Relaxed structures: In0.625Al0.375As/In0.375Ga0.625Sb on InAs(001)

Each layer is strained to the substrate's lattice, and an alloy is one quasirandom cell.

Bulk In0.625Al0.375As, strained in its (001) plane (In0.625Al0.375As), relaxed in r2SCAN+rVV10:
{"group": "Pm", "cell": {"a": 8.607, "b": 8.607, "c": 11.485, "beta": 90.0}, "sites": [["Al", "1a", 0.5036, 0, 0.5682], ["Al", "1b", 0.5033, 0.5, 0.5673], ["Al", "1b", 0.504, 0.5, 0.0576], ["Al", "1b", 0.9961, 0.5, 0.5662], ["Al", "2c", 0.7461, 0.2538, 0.8081], ["As", "1a", 0.25, 0, 0.1872], ["As", "1a", 0.262, 0, 0.6822], ["As", "1a", 0.7365, 0, 0.6969], ["As", "1a", 0.7501, 0, 0.1925], ["As", "1b", 0.2496, 0.5, 0.6721], ["As", "1b", 0.2628, 0.5, 0.1771], ["As", "1b", 0.7372, 0.5, 0.1821], ["As", "1b", 0.7497, 0.5, 0.687], ["As", "2c", 0.5011, 0.25, 0.4558], ["As", "2c", 0.5121, 0.2627, 0.9349], ["As", "2c", 0.9885, 0.2499, 0.9248], ["As", "2c", 0.9994, 0.2629, 0.4455], ["In", "1a", 0.5038, 0, 0.058], ["In", "1a", 0.9951, 0, 0.5672], ["In", "1a", 0.9962, 0, 0.0577], ["In", "1b", 0.9964, 0.5, 0.0573], ["In", "2c", 0.2542, 0.2544, 0.808], ["In", "2c", 0.2547, 0.2543, 0.3166], ["In", "2c", 0.7457, 0.2544, 0.318]]}

A superlattice of the two layers (7 Al, 24 As, 15 Ga, 26 In and 24 Sb atoms), relaxed in r2SCAN:
96
Lattice="8.6069 0 0 0 8.6069 0 0 0 36.5679" pbc="T T T"
In 0 4.354 0.662
Al 4.298 4.355 0.697
In 0.003 8.544 0.683
In 4.301 8.55 0.668
As 2.253 4.337 2.091
As 6.35 4.337 2.065
As 2.156 8.578 2.204
As 6.452 8.578 2.18
In 2.192 2.186 3.643
In 6.419 2.188 3.608
In 2.192 6.421 3.701
In 6.418 6.42 3.668
As 8.589 2.264 5.097
As 8.589 6.344 5.138
As 4.327 2.152 5.215
As 4.326 6.454 5.258
Al 4.341 0.007 6.518
In 8.557 0.008 6.506
Al 4.339 4.296 6.507
Al 8.566 4.295 6.495
As 2.149 4.298 7.694
As 2.255 0.003 7.811
As 6.452 4.299 7.877
As 6.338 0.002 7.991
In 2.189 6.416 9.248
Al 6.422 6.421 9.25
In 2.189 2.189 9.251
Al 6.422 2.184 9.251
As 8.505 2.15 10.577
As 8.505 6.456 10.584
As 4.411 2.26 10.695
As 4.411 6.346 10.701
In 4.343 0.005 12.103
In 8.567 0.005 12.096
Al 4.343 4.298 12.094
In 8.568 4.298 12.091
As 2.262 4.29 13.438
As 6.342 4.291 13.531
As 2.149 0.012 13.561
As 6.458 0.013 13.655
In 2.19 6.415 15.002
In 2.191 2.193 15.051
In 6.419 2.193 15.115
In 6.42 6.415 15.066
As 0.018 6.35 16.489
As 0.018 2.267 16.56
As 4.287 6.45 16.599
As 4.287 2.151 16.673
Ga 0.011 4.341 17.919
Ga 4.294 4.332 17.949
In 0.011 8.586 17.933
Ga 4.294 8.571 17.944
Sb 6.461 4.385 19.443
Sb 2.147 4.385 19.463
Sb 6.356 8.521 19.549
Sb 2.252 8.52 19.57
In 2.195 2.186 21.143
In 6.413 2.186 21.13
Ga 2.187 6.415 21.122
Ga 6.421 6.415 21.108
Sb 8.604 6.447 22.595
Sb 4.308 6.355 22.712
Sb 8.604 2.139 22.792
Sb 4.308 2.253 22.913
Ga 4.306 4.358 24.436
In 8.606 4.351 24.424
In 8.606 8.54 24.432
In 4.306 8.554 24.432
Sb 2.248 4.326 26.061
Sb 6.361 4.326 26.064
Sb 2.153 8.595 26.174
Sb 6.455 8.595 26.177
Ga 2.185 2.19 27.632
Ga 6.423 2.191 27.634
Ga 2.185 6.425 27.637
Ga 6.423 6.425 27.639
Sb 0.001 2.259 29.125
Sb 0.001 6.367 29.088
Sb 4.304 2.153 29.228
Sb 4.304 6.451 29.19
Ga 4.305 4.328 30.735
Ga 8.606 4.341 30.73
In -0.001 8.593 30.738
Ga 4.305 8.577 30.737
Sb 2.153 4.386 32.252
Sb 6.455 4.385 32.255
Sb 2.252 8.524 32.356
Sb 6.355 8.524 32.36
In 2.195 2.185 33.937
In 6.413 2.185 33.945
Ga 2.188 6.421 33.921
Ga 6.42 6.421 33.926
Sb 0.003 6.455 35.398
Sb 4.3 6.348 35.51
Sb 0.005 2.139 35.597
Sb 4.299 2.252 35.715
